Relaxed crystal structures

Hf13Ti26C26N (P-3), no spin, relaxed in r2SCAN:
{"group": "P-3", "cell": {"a": 11.433, "c": 7.521}, "sites": [["Hf", "1a", 0, 0, 0], ["Hf", "6g", 0.0767, 0.3071, 0.0001], ["Hf", "6g", 0.1538, 0.6153, -0.0008], ["Ti", "2d", "1/3", "2/3", 0.3267], ["Ti", "6g", 0.4099, 0.9743, 0.3262], ["Ti", "6g", 0.4859, 0.2815, 0.3261], ["Ti", "6g", 0.6406, 0.8973, 0.3256], ["Ti", "6g", 0.8794, 0.8311, 0.33], ["C", "2d", "1/3", "2/3", 0.8092], ["C", "6g", 0.4098, 0.9745, 0.811], ["C", "6g", 0.4869, 0.282, 0.8112], ["C", "6g", 0.6412, 0.8976, 0.8076], ["C", "6g", 0.8714, 0.8199, 0.8152], ["N", "1b", 0, 0, 0.5]]}

Hf13Ti26C26N (P3), no spin, relaxed in r2SCAN:
{"group": "P3", "cell": {"a": 11.427, "c": 7.536}, "sites": [["Hf", "1a", 0, 0, 0], ["Hf", "3d", 0.0768, 0.3074, 0.0001], ["Hf", "3d", 0.9233, 0.6926, 0.0001], ["Hf", "3d", 0.1539, 0.6151, 0.0013], ["Hf", "3d", 0.8463, 0.385, 0.0008], ["Ti", "1b", "1/3", "2/3", 0.3293], ["Ti", "1c", "2/3", "1/3", 0.6738], ["Ti", "3d", 0.4093, 0.9743, 0.3265], ["Ti", "3d", 0.5903, 0.0256, 0.6745], ["Ti", "3d", 0.4861, 0.2813, 0.326], ["Ti", "3d", 0.5098, 0.7174, 0.6768], ["Ti", "3d", 0.6409, 0.897, 0.3254], ["Ti", "3d", 0.3591, 0.102, 0.6754], ["Ti", "3d", 0.8791, 0.8302, 0.3286], ["Ti", "3d", 0.1213, 0.1702, 0.6716], ["N", "1b", "1/3", "2/3", 0.8195], ["C", "1c", "2/3", "1/3", 0.1904], ["C", "3d", 0.4097, 0.9731, 0.8113], ["C", "3d", 0.5899, 0.0252, 0.1899], ["C", "3d", 0.4869, 0.2819, 0.8114], ["C", "3d", 0.5129, 0.7179, 0.1894], ["C", "3d", 0.6392, 0.8964, 0.8091], ["C", "3d", 0.3595, 0.1026, 0.1914], ["C", "3d", 0.8709, 0.8193, 0.8164], ["C", "3d", 0.129, 0.1807, 0.1838], ["C", "1a", 0, 0, 0.5003]]}

Hf13Ti26C26O (R-3), no spin, relaxed in r2SCAN:
{"group": "R-3", "cell": {"a": 11.38, "c": 22.813}, "sites": [["Hf", "3a", 0, 0, 0], ["Hf", "18f", 0.0775, 0.3082, 0.0004], ["Hf", "18f", 0.1532, 0.6152, -0.0009], ["Ti", "6c", 0, 0, 0.2236], ["Ti", "18f", 0.0763, 0.3073, 0.2247], ["Ti", "18f", 0.1606, 0.617, 0.2247], ["Ti", "18f", 0.3076, 0.2313, 0.2241], ["Ti", "18f", 0.5373, 0.1532, 0.2244], ["C", "6c", 0, 0, 0.3894], ["C", "18f", 0.0767, 0.3063, 0.3962], ["C", "18f", 0.1536, 0.6149, 0.3963], ["C", "18f", 0.3067, 0.2305, 0.3957], ["C", "18f", 0.5382, 0.1539, 0.3959], ["O", "3b", 0, 0, 0.5]]}

HfTi2C2 (R-3m), relaxed in PBEsol:
{"group": "R-3m", "cell": {"a": 3.141, "c": 22.534}, "sites": [["Hf", "3a", 0, 0, 0], ["Ti", "6c", 0, 0, 0.2242], ["C", "6c", 0, 0, 0.3961]]}
